Relaxed structures: Fm-3m Al(111) on P63/mcm Y5Si3(0001)

9 cells of Al(111) on 1 of Y5Si3(0001), with [1-10] along [11-20]; the film is strained by +0.0% and +0.0% in the plane and +0.2% along its normal. The learned potential PET-MAD placed the film on the substrate, for up to three pairs of terminations. DFT then relaxed up to 6 Å on each side of the interface, with the rest of the substrate held and the rest of the film rigid, and the same atoms of each slab alone.

The interface (Al54Si12Y20), relaxed in r2SCAN+rVV10:
86
Lattice="8.4368 0 0 -4.2184 7.3065 0 0 0 38.4" pbc="T T F"
Y 1.134 1.966 6.77
Y -3.084 5.344 6.767
Y 1.949 7.305 6.769
Si 3.157 -0.001 6.852
Si 6.857 2.733 6.853
Si 2.64 4.569 6.856
Y 4.22 2.434 8.098
Y -0.001 4.87 8.097
Y 2.092 0 9.801
Si 5.141 0.001 9.781
Y -1.044 1.811 9.803
Si 1.652 2.855 9.778
Si -2.567 4.451 9.78
Y 3.173 5.497 9.801
Y 4.218 2.435 11.368
Y 0 4.871 11.368
Y 1.041 1.788 12.921
Y 6.374 0.007 12.96
Si -1.663 2.889 12.983
Si 2.575 4.435 12.955
Y -3.176 5.524 12.959
Si -0.864 7.303 13.04
Y 4.181 2.454 14.581
Y 0.057 4.833 14.553
Si 5.083 0.013 15.887
Si -2.513 4.404 15.957
Y -1.039 1.861 16.052
Y 3.201 5.464 16.073
Y -2.224 7.293 16.127
Si 1.71 2.929 16.194
Y 0.091 5.218 17.851
Y 4.244 1.984 17.978
Al 5.378 4.898 18.413
Al 1.018 2.092 18.532
Al 7.092 0.083 18.557
Al 2.785 4.482 19.161
Al -1.461 2.858 19.27
Al -1.9 7.123 19.42
Al 0.705 7.239 20.254
Al 2.932 2.171 20.729
Al 0.474 4.417 20.655
Al 4.325 6.076 20.661
Al 7.505 1.197 21.277
Al 1.607 0.243 22.215
Al -1.693 3.763 22.313
Al 5.074 1.534 22.515
Al 3.853 4.061 22.456
Al 2.265 6.305 22.517
Al 1.005 2.765 22.592
Al -0.405 6.205 22.568
Al 0.919 0.801 24.803
Al 3.732 0.801 24.803
Al 6.544 0.801 24.803
Al -0.487 3.236 24.803
Al 2.325 3.236 24.803
Al 5.138 3.236 24.803
Al -1.893 5.672 24.803
Al 0.919 5.672 24.803
Al 3.732 5.672 24.803
Al 0.919 2.424 27.104
Al 3.732 2.424 27.104
Al 6.544 2.424 27.104
Al -0.487 4.86 27.104
Al 2.325 4.86 27.104
Al 5.138 4.86 27.104
Al -1.893 7.295 27.104
Al 0.919 7.295 27.104
Al 3.732 7.295 27.104
Al -0.485 1.609 29.4
Al 2.327 1.609 29.4
Al 5.139 1.609 29.4
Al -1.891 4.044 29.4
Al 0.921 4.044 29.4
Al 3.733 4.044 29.4
Al -3.298 6.48 29.4
Al -0.485 6.48 29.4
Al 2.327 6.48 29.4
Al 0.918 0.792 31.718
Al 3.73 0.792 31.718
Al 6.542 0.792 31.718
Al -0.489 3.227 31.718
Al 2.324 3.227 31.718
Al 5.136 3.227 31.718
Al -1.895 5.663 31.718
Al 0.918 5.663 31.718
Al 3.73 5.663 31.718

The strained slab of Fm-3m Al(111) alone (Al54), relaxed in r2SCAN+rVV10:
54
Lattice="8.4368 0 0 -4.2184 7.3065 0 0 0 25.6" pbc="T T F"
Al 1.001 2.342 7.005
Al 3.814 2.342 7.005
Al 6.626 2.342 7.005
Al -0.405 4.777 7.005
Al 2.408 4.777 7.005
Al 5.22 4.777 7.005
Al -1.811 7.213 7.005
Al 1.001 7.213 7.005
Al 3.814 7.213 7.005
Al -0.414 1.536 9.354
Al 2.398 1.536 9.354
Al 5.21 1.536 9.354
Al -1.82 3.971 9.354
Al 0.992 3.971 9.354
Al 3.804 3.971 9.354
Al -3.227 6.407 9.354
Al -0.414 6.407 9.354
Al 2.398 6.407 9.354
Al 0.971 0.735 11.65
Al 3.784 0.735 11.65
Al 6.596 0.735 11.65
Al -0.435 3.17 11.65
Al 2.378 3.17 11.65
Al 5.19 3.17 11.65
Al -1.841 5.606 11.65
Al 0.971 5.606 11.65
Al 3.784 5.606 11.65
Al 0.971 2.358 13.951
Al 3.784 2.358 13.951
Al 6.596 2.358 13.951
Al -0.435 4.794 13.951
Al 2.378 4.794 13.951
Al 5.19 4.794 13.951
Al -1.841 7.229 13.951
Al 0.971 7.229 13.951
Al 3.784 7.229 13.951
Al -0.433 1.542 16.247
Al 2.379 1.542 16.247
Al 5.191 1.542 16.247
Al -1.839 3.978 16.247
Al 0.973 3.978 16.247
Al 3.785 3.978 16.247
Al -3.245 6.413 16.247
Al -0.433 6.413 16.247
Al 2.379 6.413 16.247
Al 0.97 0.725 18.566
Al 3.782 0.725 18.566
Al 6.594 0.725 18.566
Al -0.436 3.161 18.566
Al 2.376 3.161 18.566
Al 5.188 3.161 18.566
Al -1.843 5.596 18.566
Al 0.97 5.596 18.566
Al 3.782 5.596 18.566

The interface (Al54Si12Y20), relaxed in r2SCAN+rVV10:
86
Lattice="8.4368 0 0 -4.2184 7.3065 0 0 0 38.4" pbc="T T F"
Y 4.214 2.443 6.702
Y -0.003 4.863 6.701
Si 6.734 2.942 8.162
Si 2.519 4.362 8.165
Si -0.821 7.302 8.159
Y 6.372 0 8.401
Y 1.031 1.79 8.406
Y -3.186 5.518 8.416
Y 4.217 2.433 9.841
Y 0.006 4.868 9.84
Si 5.135 0.001 11.402
Si 1.654 2.859 11.402
Si -2.564 4.447 11.399
Y -1.032 1.788 11.46
Y 3.186 5.518 11.463
Y -2.151 7.306 11.461
Y 4.218 2.435 13.024
Y 0 4.871 13.024
Y 1.031 1.776 14.524
Si 6.767 2.876 14.57
Y 5.232 5.496 14.612
Si -0.888 7.297 14.58
Y 2.134 7.275 14.619
Si 2.531 4.383 14.723
Y 4.325 2.417 16.309
Y -0.094 4.925 16.31
Si 1.685 2.894 17.153
Y 2.097 0.046 17.631
Si 5.136 0.001 17.611
Y -0.99 1.827 17.6
Si -2.55 4.418 17.715
Y 3.152 5.463 17.722
Al 1.635 2.867 19.684
Al 0.296 5.549 19.678
Al 4.586 3.071 19.804
Al 0.228 0.449 20.116
Al 5.972 0.558 20.058
Al -2.529 5.473 20.121
Al 3.193 0.63 20.323
Al -1.079 3.107 20.302
Al 2.963 5.243 20.541
Al 0.301 2.181 22.455
Al 3.081 2.24 22.465
Al 5.888 2.195 22.469
Al 4.539 4.602 22.528
Al -1.123 4.671 22.488
Al 0.317 7.046 22.455
Al -2.534 7.062 22.498
Al 3.099 7.084 22.515
Al 1.603 4.588 22.588
Al 1.637 1.403 24.791
Al 4.449 1.403 24.791
Al 7.261 1.403 24.791
Al 0.23 3.839 24.791
Al 3.043 3.839 24.791
Al 5.855 3.839 24.791
Al -1.176 6.274 24.791
Al 1.637 6.274 24.791
Al 4.449 6.274 24.791
Al 0.23 0.591 27.091
Al 3.043 0.591 27.091
Al 5.855 0.591 27.091
Al -1.176 3.027 27.091
Al 1.637 3.027 27.091
Al 4.449 3.027 27.091
Al -2.582 5.462 27.091
Al 0.23 5.462 27.091
Al 3.043 5.462 27.091
Al 0.232 2.211 29.387
Al 3.044 2.211 29.387
Al 5.857 2.211 29.387
Al -1.174 4.646 29.387
Al 1.638 4.646 29.387
Al 4.451 4.646 29.387
Al -2.58 7.082 29.387
Al 0.232 7.082 29.387
Al 3.044 7.082 29.387
Al 1.635 1.394 31.706
Al 4.447 1.394 31.706
Al 7.259 1.394 31.706
Al 0.229 3.83 31.706
Al 3.041 3.83 31.706
Al 5.853 3.83 31.706
Al -1.177 6.265 31.706
Al 1.635 6.265 31.706
Al 4.447 6.265 31.706

The interface (Al54Si12Y20), relaxed in r2SCAN+rVV10:
86
Lattice="8.4368 0 0 -4.2184 7.3065 0 0 0 40.32" pbc="T T F"
Y 4.219 2.435 7.343
Si 3.308 0.134 8.806
Si 6.665 2.792 8.803
Si 2.684 4.371 8.799
Y 1.001 1.861 8.947
Y -3.102 5.506 8.946
Y 2.105 7.242 8.944
Y 0.001 4.868 10.198
Y 4.218 2.435 10.445
Si 1.621 2.872 11.908
Si -2.537 4.468 11.905
Si 0.923 7.272 11.907
Y 2.071 0.002 11.96
Y 7.4 1.791 11.96
Y 3.185 5.513 11.961
Y 4.218 2.435 13.515
Y 0 4.871 13.515
Si 3.34 0.025 15.102
Y 6.388 0.002 15.138
Y 1.037 1.796 15.119
Si 6.757 2.875 15.093
Si 2.586 4.422 15.114
Y -3.186 5.529 15.136
Y 0.005 4.883 16.585
Y 4.238 2.438 16.824
Si 1.632 2.922 18.065
Si -2.495 4.446 18.09
Si 0.893 7.26 18.068
Y 2.095 0.044 18.361
Y 7.38 1.797 18.373
Y 3.223 5.49 18.373
Y 0.016 4.893 19.563
Al 1.526 2.358 20.631
Al 5.67 0.144 20.657
Al 5.534 4.862 20.672
Al 0.026 0.033 21.061
Al 4.251 2.472 21.38
Al -1.311 2.623 21.402
Al 2.7 4.865 21.415
Al -1.298 7.236 21.397
Al 0.048 4.951 22.174
Al 7.102 0.825 23.61
Al 1.451 0.869 23.582
Al 4.322 5.724 23.617
Al 4.315 0.824 23.728
Al 5.705 3.303 23.741
Al 2.909 3.253 23.757
Al 0.064 3.16 23.948
Al 1.628 5.741 23.953
Al -1.443 5.814 23.96
Al 0.132 1.627 26.119
Al 2.944 1.627 26.119
Al 5.756 1.627 26.119
Al -1.274 4.062 26.119
Al 1.538 4.062 26.119
Al 4.35 4.062 26.119
Al -2.68 6.498 26.119
Al 0.132 6.498 26.119
Al 2.944 6.498 26.119
Al 0.132 0.003 28.419
Al 2.944 0.003 28.419
Al 5.756 0.003 28.419
Al -1.274 2.439 28.419
Al 1.538 2.439 28.419
Al 4.35 2.439 28.419
Al -2.68 4.874 28.419
Al 0.132 4.874 28.419
Al 2.944 4.874 28.419
Al 1.542 0.814 30.715
Al 4.355 0.814 30.715
Al 7.167 0.814 30.715
Al 0.136 3.25 30.715
Al 2.948 3.25 30.715
Al 5.761 3.25 30.715
Al -1.27 5.685 30.715
Al 1.542 5.685 30.715
Al 4.355 5.685 30.715
Al 0.139 1.621 33.034
Al 2.951 1.621 33.034
Al 5.763 1.621 33.034
Al -1.267 4.056 33.034
Al 1.545 4.056 33.034
Al 4.357 4.056 33.034
Al -2.674 6.492 33.034
Al 0.139 6.492 33.034
Al 2.951 6.492 33.034
